Relaxed structures from a DFT study of these cases:
- a single Ir adatom on Ir(111)
- a 2-atom Ir cluster on Ir(111)
- a 3-atom Ir cluster on Ir(111)
- a 4-atom Ir cluster on Ir(111)
- a 5-atom Ir cluster on Ir(111)
- a 6-atom Ir cluster on Ir(111)

They can include metastable forms and reference structures, such as a clean host or a free molecule. Learned potentials proposed many of the starting structures, and made any amorphous part.

A slab (Ir67, net moment 1.4 μB), relaxed in r2SCAN+rVV10 with the first 32 atoms held:
67
Lattice="10.8442 0 0 5.4221 9.3913 0 0 0 25.1" pbc="T T F"
Ir 1.356 0.783 2
Ir 4.067 0.783 2
Ir 6.778 0.783 2
Ir 9.489 0.783 2
Ir 2.711 3.13 2
Ir 5.422 3.13 2
Ir 8.133 3.13 2
Ir 10.844 3.13 2
Ir 4.067 5.478 2
Ir 6.778 5.478 2
Ir 9.489 5.478 2
Ir 12.2 5.478 2
Ir 5.422 7.826 2
Ir 8.133 7.826 2
Ir 10.844 7.826 2
Ir 13.555 7.826 2
Ir 2.711 1.565 4.214
Ir 5.422 1.565 4.214
Ir 8.133 1.565 4.214
Ir 10.844 1.565 4.214
Ir 4.067 3.913 4.214
Ir 6.778 3.913 4.214
Ir 9.489 3.913 4.214
Ir 12.2 3.913 4.214
Ir 5.422 6.261 4.214
Ir 8.133 6.261 4.214
Ir 10.844 6.261 4.214
Ir 13.555 6.261 4.214
Ir 6.778 8.609 4.214
Ir 9.489 8.609 4.214
Ir 12.2 8.609 4.214
Ir 14.911 8.609 4.214
Ir 2.693 0.009 6.425
Ir 5.402 0.004 6.405
Ir 8.128 0.007 6.39
Ir 10.838 0.008 6.414
Ir 4.057 2.343 6.395
Ir 9.489 2.347 6.401
Ir 12.188 2.348 6.413
Ir 6.785 2.35 6.392
Ir 2.711 4.689 6.377
Ir 5.424 4.694 6.39
Ir 8.133 4.685 6.392
Ir 10.834 4.696 6.389
Ir 4.071 7.045 6.378
Ir 12.186 7.05 6.384
Ir 6.777 7.053 6.395
Ir 9.473 7.056 6.404
Ir 9.451 0.694 8.638
Ir 1.306 0.812 8.632
Ir 4.182 0.842 8.633
Ir 6.793 0.781 8.558
Ir 5.439 3.142 8.566
Ir 8.137 3.128 8.588
Ir 2.745 3.171 8.56
Ir 10.899 3.208 8.637
Ir 4.072 5.476 8.563
Ir 6.776 5.456 8.566
Ir 9.5 5.465 8.559
Ir 12.212 5.483 8.554
Ir 8.141 7.693 8.633
Ir 5.407 7.776 8.56
Ir 10.862 7.816 8.572
Ir 13.556 7.817 8.555
Ir 8.219 9.338 10.464
Ir 10.641 1.683 10.559
Ir 1.341 0.795 12.049

A slab (Ir67), relaxed in RPBE with the first 32 atoms held:
67
Lattice="10.9924 0 0 5.4962 9.5197 0 0 0 25.4431" pbc="T T F"
Ir 1.375 0.794 2.027
Ir 4.122 0.794 2.027
Ir 6.871 0.794 2.027
Ir 9.619 0.794 2.027
Ir 2.748 3.173 2.027
Ir 5.496 3.173 2.027
Ir 8.244 3.173 2.027
Ir 10.992 3.173 2.027
Ir 4.122 5.553 2.027
Ir 6.871 5.553 2.027
Ir 9.619 5.553 2.027
Ir 12.367 5.553 2.027
Ir 5.496 7.933 2.027
Ir 8.244 7.933 2.027
Ir 10.992 7.933 2.027
Ir 13.74 7.933 2.027
Ir 2.748 1.586 4.272
Ir 5.496 1.586 4.272
Ir 8.244 1.586 4.272
Ir 10.992 1.586 4.272
Ir 4.122 3.966 4.272
Ir 6.871 3.966 4.272
Ir 9.619 3.966 4.272
Ir 12.367 3.966 4.272
Ir 5.496 6.347 4.272
Ir 8.244 6.347 4.272
Ir 10.992 6.347 4.272
Ir 13.74 6.347 4.272
Ir 6.871 8.727 4.272
Ir 9.619 8.727 4.272
Ir 12.367 8.727 4.272
Ir 15.115 8.727 4.272
Ir 1.385 2.391 6.485
Ir 4.122 2.404 6.511
Ir 6.859 2.391 6.486
Ir 9.618 2.398 6.494
Ir 5.495 4.767 6.485
Ir 8.237 4.763 6.5
Ir 11 4.763 6.5
Ir 13.742 4.767 6.485
Ir 4.122 7.121 6.478
Ir 6.873 7.121 6.481
Ir 9.618 7.125 6.476
Ir 12.364 7.121 6.481
Ir 5.496 9.518 6.462
Ir 8.242 9.513 6.467
Ir 10.995 9.513 6.467
Ir 13.742 9.518 6.462
Ir 1.358 0.746 8.669
Ir 4.122 0.74 8.663
Ir 6.886 0.746 8.669
Ir 9.618 0.793 8.669
Ir 2.725 3.056 8.739
Ir 5.519 3.056 8.738
Ir 8.243 3.145 8.742
Ir 10.994 3.144 8.742
Ir 4.123 5.621 8.716
Ir 9.619 5.559 8.703
Ir 5.492 7.934 8.661
Ir 8.242 7.922 8.674
Ir 10.996 7.922 8.674
Ir 13.746 7.935 8.661
Ir 6.891 5.603 8.789
Ir 12.348 5.602 8.787
Ir 4.122 4.136 10.706
Ir 6.603 4.171 10.785
Ir 12.633 4.172 10.786

A slab (Ir67), relaxed in PBEsol with the first 32 atoms held:
67
Lattice="10.834 0 0 5.417 9.3825 0 0 0 25.0764" pbc="T T F"
Ir 1.355 0.782 1.998
Ir 4.063 0.782 1.998
Ir 6.772 0.782 1.998
Ir 9.48 0.782 1.998
Ir 2.708 3.127 1.998
Ir 5.417 3.127 1.998
Ir 8.125 3.127 1.998
Ir 10.834 3.127 1.998
Ir 4.063 5.473 1.998
Ir 6.772 5.473 1.998
Ir 9.48 5.473 1.998
Ir 12.188 5.473 1.998
Ir 5.417 7.819 1.998
Ir 8.125 7.819 1.998
Ir 10.834 7.819 1.998
Ir 13.542 7.819 1.998
Ir 2.708 1.564 4.21
Ir 5.417 1.564 4.21
Ir 8.125 1.564 4.21
Ir 10.834 1.564 4.21
Ir 4.063 3.909 4.21
Ir 6.772 3.909 4.21
Ir 9.48 3.909 4.21
Ir 12.189 3.909 4.21
Ir 5.417 6.255 4.21
Ir 8.125 6.255 4.21
Ir 10.834 6.255 4.21
Ir 13.542 6.255 4.21
Ir 6.772 8.601 4.21
Ir 9.48 8.601 4.21
Ir 12.188 8.601 4.21
Ir 14.897 8.601 4.21
Ir 1.364 2.355 6.395
Ir 4.063 2.365 6.414
Ir 6.761 2.355 6.395
Ir 9.48 2.362 6.403
Ir 5.416 4.698 6.395
Ir 8.119 4.695 6.411
Ir 10.84 4.695 6.412
Ir 13.543 4.698 6.395
Ir 4.063 7.019 6.39
Ir 6.774 7.021 6.39
Ir 9.479 7.023 6.388
Ir 12.185 7.021 6.391
Ir 5.415 9.38 6.376
Ir 8.123 9.376 6.38
Ir 10.836 9.376 6.381
Ir 13.543 9.38 6.376
Ir 1.339 0.737 8.549
Ir 4.062 0.735 8.544
Ir 6.786 0.737 8.549
Ir 9.48 0.782 8.548
Ir 5.411 7.817 8.541
Ir 13.547 7.817 8.54
Ir 2.689 3.021 8.603
Ir 5.438 3.021 8.603
Ir 8.124 3.097 8.619
Ir 10.835 3.099 8.618
Ir 4.061 5.532 8.591
Ir 9.478 5.478 8.583
Ir 8.12 7.807 8.553
Ir 10.837 7.807 8.553
Ir 6.788 5.519 8.653
Ir 12.168 5.521 8.657
Ir 4.064 4.063 10.556
Ir 6.519 4.104 10.62
Ir 12.442 4.101 10.62

A slab (Ir67, net moment 0.3 μB), relaxed in RPBE with the first 32 atoms held:
67
Lattice="10.9924 0 0 5.4962 9.5197 0 0 0 25.4431" pbc="T T F"
Ir 1.375 0.794 2.027
Ir 4.122 0.794 2.027
Ir 6.871 0.794 2.027
Ir 9.619 0.794 2.027
Ir 2.748 3.173 2.027
Ir 5.496 3.173 2.027
Ir 8.244 3.173 2.027
Ir 10.992 3.173 2.027
Ir 4.122 5.553 2.027
Ir 6.871 5.553 2.027
Ir 9.619 5.553 2.027
Ir 12.367 5.553 2.027
Ir 5.496 7.933 2.027
Ir 8.244 7.933 2.027
Ir 10.992 7.933 2.027
Ir 13.74 7.933 2.027
Ir 2.748 1.586 4.272
Ir 5.496 1.586 4.272
Ir 8.244 1.586 4.272
Ir 10.992 1.586 4.272
Ir 4.122 3.966 4.272
Ir 6.871 3.966 4.272
Ir 9.619 3.966 4.272
Ir 12.367 3.966 4.272
Ir 5.496 6.347 4.272
Ir 8.244 6.347 4.272
Ir 10.992 6.347 4.272
Ir 13.74 6.347 4.272
Ir 6.871 8.727 4.272
Ir 9.619 8.727 4.272
Ir 12.367 8.727 4.272
Ir 15.115 8.727 4.272
Ir 2.73 0.011 6.511
Ir 5.477 0.006 6.489
Ir 8.244 0.007 6.473
Ir 10.988 0.009 6.497
Ir 4.114 2.372 6.482
Ir 6.88 2.383 6.476
Ir 9.619 2.38 6.484
Ir 12.356 2.379 6.497
Ir 2.75 4.753 6.46
Ir 5.5 4.758 6.473
Ir 8.247 4.75 6.476
Ir 10.987 4.757 6.473
Ir 4.128 7.142 6.46
Ir 12.353 7.147 6.467
Ir 6.873 7.151 6.482
Ir 9.604 7.154 6.489
Ir 1.32 0.824 8.749
Ir 6.888 0.791 8.669
Ir 2.781 3.22 8.67
Ir 5.512 3.186 8.678
Ir 8.242 3.175 8.699
Ir 6.867 5.533 8.678
Ir 9.63 5.539 8.669
Ir 4.125 5.551 8.674
Ir 12.376 5.557 8.666
Ir 5.473 7.881 8.67
Ir 11.015 7.92 8.683
Ir 13.742 7.923 8.666
Ir 9.578 0.716 8.77
Ir 4.247 0.85 8.756
Ir 11.039 3.247 8.77
Ir 8.258 7.797 8.756
Ir 8.298 9.489 10.595
Ir 10.834 1.678 10.713
Ir 1.373 0.794 12.266

A slab (Ir67), relaxed in PBEsol with the first 32 atoms held:
67
Lattice="10.834 0 0 5.417 9.3825 0 0 0 25.0764" pbc="T T F"
Ir 1.355 0.782 1.998
Ir 4.063 0.782 1.998
Ir 6.772 0.782 1.998
Ir 9.48 0.782 1.998
Ir 2.708 3.127 1.998
Ir 5.417 3.127 1.998
Ir 8.125 3.127 1.998
Ir 10.834 3.127 1.998
Ir 4.063 5.473 1.998
Ir 6.772 5.473 1.998
Ir 9.48 5.473 1.998
Ir 12.188 5.473 1.998
Ir 5.417 7.819 1.998
Ir 8.125 7.819 1.998
Ir 10.834 7.819 1.998
Ir 13.542 7.819 1.998
Ir 2.708 1.564 4.21
Ir 5.417 1.564 4.21
Ir 8.125 1.564 4.21
Ir 10.834 1.564 4.21
Ir 4.063 3.909 4.21
Ir 6.772 3.909 4.21
Ir 9.48 3.909 4.21
Ir 12.189 3.909 4.21
Ir 5.417 6.255 4.21
Ir 8.125 6.255 4.21
Ir 10.834 6.255 4.21
Ir 13.542 6.255 4.21
Ir 6.772 8.601 4.21
Ir 9.48 8.601 4.21
Ir 12.188 8.601 4.21
Ir 14.897 8.601 4.21
Ir 2.692 0.01 6.42
Ir 5.399 0.005 6.399
Ir 8.123 0.005 6.383
Ir 10.828 0.007 6.406
Ir 4.056 2.339 6.394
Ir 6.78 2.349 6.389
Ir 9.48 2.345 6.396
Ir 12.179 2.347 6.406
Ir 2.71 4.686 6.374
Ir 5.421 4.689 6.385
Ir 8.128 4.682 6.389
Ir 10.828 4.691 6.383
Ir 4.068 7.038 6.374
Ir 6.773 7.046 6.394
Ir 9.466 7.05 6.399
Ir 12.175 7.045 6.38
Ir 6.787 0.779 8.548
Ir 9.49 5.461 8.548
Ir 12.198 5.478 8.545
Ir 13.543 7.808 8.545
Ir 9.438 0.706 8.634
Ir 1.298 0.814 8.616
Ir 4.183 0.839 8.626
Ir 5.434 3.141 8.557
Ir 8.128 3.126 8.581
Ir 2.739 3.169 8.552
Ir 10.879 3.201 8.634
Ir 4.067 5.471 8.553
Ir 6.768 5.452 8.557
Ir 8.136 7.687 8.626
Ir 5.396 7.772 8.552
Ir 10.853 7.808 8.562
Ir 8.174 9.355 10.436
Ir 10.669 1.659 10.549
Ir 1.345 0.789 12.074

A slab (Ir68, net moment 4.3 μB), relaxed in r2SCAN+rVV10 with the first 32 atoms held:
68
Lattice="10.8442 0 0 5.4221 9.3913 0 0 0 25.1" pbc="T T F"
Ir 1.356 0.783 2
Ir 4.067 0.783 2
Ir 6.778 0.783 2
Ir 9.489 0.783 2
Ir 2.711 3.13 2
Ir 5.422 3.13 2
Ir 8.133 3.13 2
Ir 10.844 3.13 2
Ir 4.067 5.478 2
Ir 6.778 5.478 2
Ir 9.489 5.478 2
Ir 12.2 5.478 2
Ir 5.422 7.826 2
Ir 8.133 7.826 2
Ir 10.844 7.826 2
Ir 13.555 7.826 2
Ir 2.711 1.565 4.214
Ir 5.422 1.565 4.214
Ir 8.133 1.565 4.214
Ir 10.844 1.565 4.214
Ir 4.067 3.913 4.214
Ir 6.778 3.913 4.214
Ir 9.489 3.913 4.214
Ir 12.2 3.913 4.214
Ir 5.422 6.261 4.214
Ir 8.133 6.261 4.214
Ir 10.844 6.261 4.214
Ir 13.555 6.261 4.214
Ir 6.778 8.609 4.214
Ir 9.489 8.609 4.214
Ir 12.2 8.609 4.214
Ir 14.911 8.609 4.214
Ir 8.132 0.004 6.385
Ir 1.356 2.341 6.405
Ir 4.064 2.341 6.404
Ir 6.78 2.35 6.397
Ir 9.485 2.351 6.398
Ir 2.71 4.689 6.389
Ir 5.433 4.7 6.393
Ir 8.133 4.702 6.411
Ir 10.832 4.699 6.394
Ir 4.072 7.046 6.39
Ir 6.782 7.045 6.412
Ir 9.483 7.044 6.41
Ir 12.192 7.046 6.39
Ir 5.428 9.39 6.416
Ir 8.132 9.388 6.417
Ir 10.836 9.389 6.416
Ir 8.133 7.801 8.538
Ir 1.263 0.833 8.617
Ir 4.16 0.832 8.619
Ir 6.805 0.791 8.573
Ir 9.462 0.792 8.573
Ir 2.712 3.135 8.646
Ir 8.133 3.116 8.585
Ir 5.437 3.159 8.571
Ir 10.829 3.159 8.573
Ir 6.749 5.445 8.635
Ir 9.519 5.445 8.634
Ir 4.064 5.475 8.558
Ir 12.204 5.476 8.558
Ir 5.361 7.827 8.634
Ir 10.905 7.826 8.632
Ir 13.556 7.822 8.558
Ir 2.711 1.39 10.627
Ir 8.135 6.34 10.647
Ir 6.846 8.553 10.644
Ir 9.421 8.553 10.645

A slab (Ir68, net moment 2.9 μB), relaxed in r2SCAN+rVV10 with the first 32 atoms held:
68
Lattice="10.8442 0 0 5.4221 9.3913 0 0 0 25.1" pbc="T T F"
Ir 1.356 0.783 2
Ir 4.067 0.783 2
Ir 6.778 0.783 2
Ir 9.489 0.783 2
Ir 2.711 3.13 2
Ir 5.422 3.13 2
Ir 8.133 3.13 2
Ir 10.844 3.13 2
Ir 4.067 5.478 2
Ir 6.778 5.478 2
Ir 9.489 5.478 2
Ir 12.2 5.478 2
Ir 5.422 7.826 2
Ir 8.133 7.826 2
Ir 10.844 7.826 2
Ir 13.555 7.826 2
Ir 2.711 1.565 4.214
Ir 5.422 1.565 4.214
Ir 8.133 1.565 4.214
Ir 10.844 1.565 4.214
Ir 4.067 3.913 4.214
Ir 6.778 3.913 4.214
Ir 9.489 3.913 4.214
Ir 12.2 3.913 4.214
Ir 5.422 6.261 4.214
Ir 8.133 6.261 4.214
Ir 10.844 6.261 4.214
Ir 13.555 6.261 4.214
Ir 6.778 8.609 4.214
Ir 9.489 8.609 4.214
Ir 12.2 8.609 4.214
Ir 14.911 8.609 4.214
Ir 2.707 0.004 6.395
Ir 5.418 0.011 6.4
Ir 8.14 0.006 6.403
Ir 10.843 0.013 6.416
Ir 6.788 2.349 6.424
Ir 9.489 2.348 6.408
Ir 4.06 2.352 6.403
Ir 12.192 2.353 6.411
Ir 2.709 4.683 6.399
Ir 5.425 4.688 6.396
Ir 8.135 4.681 6.412
Ir 10.837 4.681 6.406
Ir 6.779 7.037 6.384
Ir 9.489 7.039 6.386
Ir 12.198 7.041 6.381
Ir 14.906 7.038 6.386
Ir 1.366 0.698 8.608
Ir 9.481 0.674 8.622
Ir 4.064 0.76 8.63
Ir 6.778 0.766 8.641
Ir 5.413 3.134 8.586
Ir 8.06 3.17 8.644
Ir 10.88 3.184 8.581
Ir 4.063 5.471 8.566
Ir 6.759 5.494 8.573
Ir 9.495 5.512 8.629
Ir 12.215 5.497 8.56
Ir 5.423 7.789 8.557
Ir 8.148 7.791 8.561
Ir 10.845 7.834 8.559
Ir 13.546 7.795 8.566
Ir 2.74 3.189 8.656
Ir 2.509 1.734 10.618
Ir 10.89 1.677 10.628
Ir 9.532 3.844 10.638
Ir 8.306 1.629 10.66

A slab (Ir68), relaxed in r2SCAN+rVV10 with the first 32 atoms held:
68
Lattice="10.8442 0 0 5.4221 9.3913 0 0 0 25.1" pbc="T T F"
Ir 1.356 0.783 2
Ir 4.067 0.783 2
Ir 6.778 0.783 2
Ir 9.489 0.783 2
Ir 2.711 3.13 2
Ir 5.422 3.13 2
Ir 8.133 3.13 2
Ir 10.844 3.13 2
Ir 4.067 5.478 2
Ir 6.778 5.478 2
Ir 9.489 5.478 2
Ir 12.2 5.478 2
Ir 5.422 7.826 2
Ir 8.133 7.826 2
Ir 10.844 7.826 2
Ir 13.555 7.826 2
Ir 2.711 1.565 4.214
Ir 5.422 1.565 4.214
Ir 8.133 1.565 4.214
Ir 10.844 1.565 4.214
Ir 4.067 3.913 4.214
Ir 6.778 3.913 4.214
Ir 9.489 3.913 4.214
Ir 12.2 3.913 4.214
Ir 5.422 6.261 4.214
Ir 8.133 6.261 4.214
Ir 10.844 6.261 4.214
Ir 13.555 6.261 4.214
Ir 6.778 8.609 4.214
Ir 9.489 8.609 4.214
Ir 12.2 8.609 4.214
Ir 14.911 8.609 4.214
Ir 2.711 0 6.391
Ir 5.434 0.007 6.405
Ir 8.133 0.013 6.409
Ir 10.833 0.006 6.405
Ir 6.777 2.348 6.396
Ir 9.489 2.348 6.396
Ir 4.078 2.355 6.405
Ir 12.188 2.354 6.405
Ir 5.434 4.689 6.409
Ir 8.133 4.696 6.396
Ir 10.833 4.689 6.409
Ir 13.555 4.7 6.389
Ir 6.777 7.03 6.405
Ir 9.489 7.03 6.405
Ir 12.203 7.041 6.389
Ir 14.907 7.041 6.389
Ir 8.133 3.13 8.48
Ir 6.742 0.713 8.635
Ir 9.525 0.714 8.635
Ir 1.379 0.769 8.575
Ir 4.043 0.769 8.575
Ir 2.711 3.137 8.567
Ir 5.344 3.134 8.635
Ir 10.922 3.134 8.635
Ir 4.063 5.48 8.566
Ir 6.736 5.544 8.635
Ir 9.53 5.544 8.635
Ir 12.203 5.48 8.566
Ir 5.416 7.823 8.567
Ir 10.85 7.823 8.567
Ir 13.555 7.822 8.566
Ir 8.133 7.853 8.575
Ir 6.817 2.371 10.557
Ir 9.449 2.371 10.557
Ir 8.133 4.65 10.557
Ir 8.133 3.13 12.474

A slab (Ir68), relaxed in r2SCAN+rVV10 with the first 32 atoms held:
68
Lattice="10.8442 0 0 5.4221 9.3913 0 0 0 25.1" pbc="T T F"
Ir 1.356 0.783 2
Ir 4.067 0.783 2
Ir 6.778 0.783 2
Ir 9.489 0.783 2
Ir 2.711 3.13 2
Ir 5.422 3.13 2
Ir 8.133 3.13 2
Ir 10.844 3.13 2
Ir 4.067 5.478 2
Ir 6.778 5.478 2
Ir 9.489 5.478 2
Ir 12.2 5.478 2
Ir 5.422 7.826 2
Ir 8.133 7.826 2
Ir 10.844 7.826 2
Ir 13.555 7.826 2
Ir 2.711 1.565 4.214
Ir 5.422 1.565 4.214
Ir 8.133 1.565 4.214
Ir 10.844 1.565 4.214
Ir 4.067 3.913 4.214
Ir 6.778 3.913 4.214
Ir 9.489 3.913 4.214
Ir 12.2 3.913 4.214
Ir 5.422 6.261 4.214
Ir 8.133 6.261 4.214
Ir 10.844 6.261 4.214
Ir 13.555 6.261 4.214
Ir 6.778 8.609 4.214
Ir 9.489 8.609 4.214
Ir 12.2 8.609 4.214
Ir 14.911 8.609 4.214
Ir 5.421 -0.001 6.394
Ir 10.843 0.003 6.412
Ir 1.359 2.345 6.414
Ir 9.484 2.345 6.414
Ir 4.065 2.353 6.387
Ir 6.777 2.353 6.387
Ir 5.421 4.702 6.398
Ir 8.135 4.693 6.412
Ir 10.843 4.7 6.414
Ir 13.551 4.693 6.412
Ir 4.072 7.039 6.398
Ir 6.77 7.039 6.398
Ir 9.483 7.04 6.387
Ir 12.203 7.04 6.387
Ir 8.127 9.388 6.387
Ir 13.559 9.389 6.387
Ir 10.845 3.131 8.501
Ir 4.053 0.791 8.557
Ir 6.793 0.791 8.558
Ir 5.423 3.116 8.56
Ir 4.087 5.49 8.584
Ir 6.756 5.491 8.584
Ir 5.422 7.801 8.584
Ir 8.146 7.834 8.561
Ir 10.845 7.81 8.557
Ir 13.543 7.834 8.56
Ir 1.382 0.735 8.654
Ir 9.463 0.737 8.654
Ir 2.764 3.131 8.653
Ir 8.081 3.131 8.654
Ir 9.461 5.525 8.654
Ir 12.227 5.524 8.653
Ir 10.844 1.617 10.605
Ir 9.534 3.887 10.604
Ir 12.154 3.887 10.605
Ir 10.845 3.131 12.531

A slab (Ir68, net moment 2.2 μB), relaxed in RPBE with the first 32 atoms held:
68
Lattice="10.9924 0 0 5.4962 9.5197 0 0 0 25.4431" pbc="T T F"
Ir 1.375 0.794 2.027
Ir 4.122 0.794 2.027
Ir 6.871 0.794 2.027
Ir 9.619 0.794 2.027
Ir 2.748 3.173 2.027
Ir 5.496 3.173 2.027
Ir 8.244 3.173 2.027
Ir 10.992 3.173 2.027
Ir 4.122 5.553 2.027
Ir 6.871 5.553 2.027
Ir 9.619 5.553 2.027
Ir 12.367 5.553 2.027
Ir 5.496 7.933 2.027
Ir 8.244 7.933 2.027
Ir 10.992 7.933 2.027
Ir 13.74 7.933 2.027
Ir 2.748 1.586 4.272
Ir 5.496 1.586 4.272
Ir 8.244 1.586 4.272
Ir 10.992 1.586 4.272
Ir 4.122 3.966 4.272
Ir 6.871 3.966 4.272
Ir 9.619 3.966 4.272
Ir 12.367 3.966 4.272
Ir 5.496 6.347 4.272
Ir 8.244 6.347 4.272
Ir 10.992 6.347 4.272
Ir 13.74 6.347 4.272
Ir 6.871 8.727 4.272
Ir 9.619 8.727 4.272
Ir 12.367 8.727 4.272
Ir 15.115 8.727 4.272
Ir 0.009 -0.001 6.502
Ir 5.488 -0.001 6.502
Ir 8.245 0.004 6.468
Ir 1.377 2.373 6.49
Ir 4.12 2.373 6.49
Ir 6.874 2.384 6.48
Ir 9.615 2.383 6.479
Ir 2.749 4.752 6.474
Ir 5.51 4.765 6.479
Ir 8.245 4.768 6.494
Ir 10.979 4.766 6.479
Ir 4.131 7.144 6.474
Ir 6.876 7.142 6.498
Ir 9.613 7.142 6.498
Ir 12.359 7.144 6.474
Ir 8.245 9.517 6.506
Ir 1.274 0.849 8.735
Ir 4.222 0.849 8.735
Ir 6.902 0.804 8.685
Ir 9.586 0.803 8.684
Ir 5.512 3.201 8.682
Ir 8.244 3.161 8.696
Ir 10.976 3.201 8.681
Ir 4.119 5.55 8.67
Ir 12.37 5.55 8.67
Ir 8.245 7.905 8.651
Ir 13.74 7.927 8.671
Ir 2.748 3.182 8.774
Ir 6.838 5.517 8.754
Ir 9.651 5.517 8.755
Ir 5.431 7.935 8.757
Ir 11.058 7.935 8.757
Ir 2.748 1.4 10.772
Ir 8.245 6.429 10.788
Ir 6.941 8.672 10.777
Ir 9.547 8.672 10.777

A slab (Ir68), relaxed in PBEsol with the first 32 atoms held:
68
Lattice="10.834 0 0 5.417 9.3825 0 0 0 25.0764" pbc="T T F"
Ir 1.355 0.782 1.998
Ir 4.063 0.782 1.998
Ir 6.772 0.782 1.998
Ir 9.48 0.782 1.998
Ir 2.708 3.127 1.998
Ir 5.417 3.127 1.998
Ir 8.125 3.127 1.998
Ir 10.834 3.127 1.998
Ir 4.063 5.473 1.998
Ir 6.772 5.473 1.998
Ir 9.48 5.473 1.998
Ir 12.188 5.473 1.998
Ir 5.417 7.819 1.998
Ir 8.125 7.819 1.998
Ir 10.834 7.819 1.998
Ir 13.542 7.819 1.998
Ir 2.708 1.564 4.21
Ir 5.417 1.564 4.21
Ir 8.125 1.564 4.21
Ir 10.834 1.564 4.21
Ir 4.063 3.909 4.21
Ir 6.772 3.909 4.21
Ir 9.48 3.909 4.21
Ir 12.189 3.909 4.21
Ir 5.417 6.255 4.21
Ir 8.125 6.255 4.21
Ir 10.834 6.255 4.21
Ir 13.542 6.255 4.21
Ir 6.772 8.601 4.21
Ir 9.48 8.601 4.21
Ir 12.188 8.601 4.21
Ir 14.897 8.601 4.21
Ir 2.709 0.001 6.412
Ir 8.126 0.005 6.381
Ir 1.357 2.342 6.4
Ir 4.061 2.342 6.4
Ir 6.776 2.349 6.394
Ir 9.476 2.349 6.394
Ir 2.709 4.684 6.385
Ir 5.43 4.695 6.391
Ir 8.126 4.699 6.408
Ir 10.822 4.696 6.391
Ir 4.069 7.039 6.385
Ir 6.774 7.038 6.408
Ir 9.477 7.038 6.408
Ir 12.183 7.039 6.385
Ir 5.422 9.38 6.41
Ir 10.83 9.381 6.41
Ir 4.059 5.47 8.549
Ir 12.192 5.47 8.549
Ir 8.126 7.796 8.523
Ir 1.261 0.832 8.601
Ir 4.156 0.832 8.601
Ir 6.8 0.791 8.567
Ir 9.451 0.791 8.567
Ir 2.709 3.135 8.648
Ir 8.126 3.118 8.577
Ir 5.43 3.152 8.563
Ir 10.821 3.151 8.563
Ir 6.739 5.44 8.631
Ir 9.512 5.44 8.631
Ir 5.356 7.819 8.633
Ir 10.895 7.819 8.633
Ir 13.542 7.814 8.55
Ir 2.708 1.383 10.611
Ir 8.126 6.343 10.62
Ir 6.84 8.551 10.609
Ir 9.411 8.551 10.609

A slab (Ir68), relaxed in RPBE with the first 32 atoms held:
68
Lattice="10.9924 0 0 5.4962 9.5197 0 0 0 25.4431" pbc="T T F"
Ir 1.375 0.794 2.027
Ir 4.122 0.794 2.027
Ir 6.871 0.794 2.027
Ir 9.619 0.794 2.027
Ir 2.748 3.173 2.027
Ir 5.496 3.173 2.027
Ir 8.244 3.173 2.027
Ir 10.992 3.173 2.027
Ir 4.122 5.553 2.027
Ir 6.871 5.553 2.027
Ir 9.619 5.553 2.027
Ir 12.367 5.553 2.027
Ir 5.496 7.933 2.027
Ir 8.244 7.933 2.027
Ir 10.992 7.933 2.027
Ir 13.74 7.933 2.027
Ir 2.748 1.586 4.272
Ir 5.496 1.586 4.272
Ir 8.244 1.586 4.272
Ir 10.992 1.586 4.272
Ir 4.122 3.966 4.272
Ir 6.871 3.966 4.272
Ir 9.619 3.966 4.272
Ir 12.367 3.966 4.272
Ir 5.496 6.347 4.272
Ir 8.244 6.347 4.272
Ir 10.992 6.347 4.272
Ir 13.74 6.347 4.272
Ir 6.871 8.727 4.272
Ir 9.619 8.727 4.272
Ir 12.367 8.727 4.272
Ir 15.115 8.727 4.272
Ir 2.742 -0.001 6.472
Ir 5.497 0 6.476
Ir 8.251 -0.001 6.472
Ir 10.993 0.005 6.495
Ir 1.377 2.379 6.501
Ir 4.12 2.386 6.473
Ir 6.873 2.386 6.472
Ir 9.616 2.378 6.501
Ir 5.497 4.766 6.481
Ir 8.249 4.758 6.495
Ir 10.993 4.763 6.501
Ir 13.737 4.758 6.495
Ir 4.128 7.137 6.481
Ir 6.865 7.137 6.481
Ir 9.615 7.135 6.472
Ir 12.37 7.135 6.473
Ir 10.992 3.173 8.618
Ir 4.108 0.801 8.669
Ir 6.884 0.801 8.669
Ir 5.496 3.158 8.673
Ir 4.145 5.566 8.695
Ir 6.848 5.566 8.695
Ir 5.496 7.907 8.695
Ir 8.257 7.94 8.673
Ir 10.992 7.916 8.669
Ir 13.727 7.94 8.673
Ir 1.4 0.744 8.775
Ir 9.593 0.743 8.775
Ir 2.804 3.176 8.775
Ir 8.188 3.176 8.775
Ir 9.588 5.6 8.775
Ir 12.397 5.6 8.775
Ir 10.992 1.635 10.749
Ir 9.66 3.942 10.749
Ir 12.324 3.942 10.749
Ir 10.992 3.173 12.699
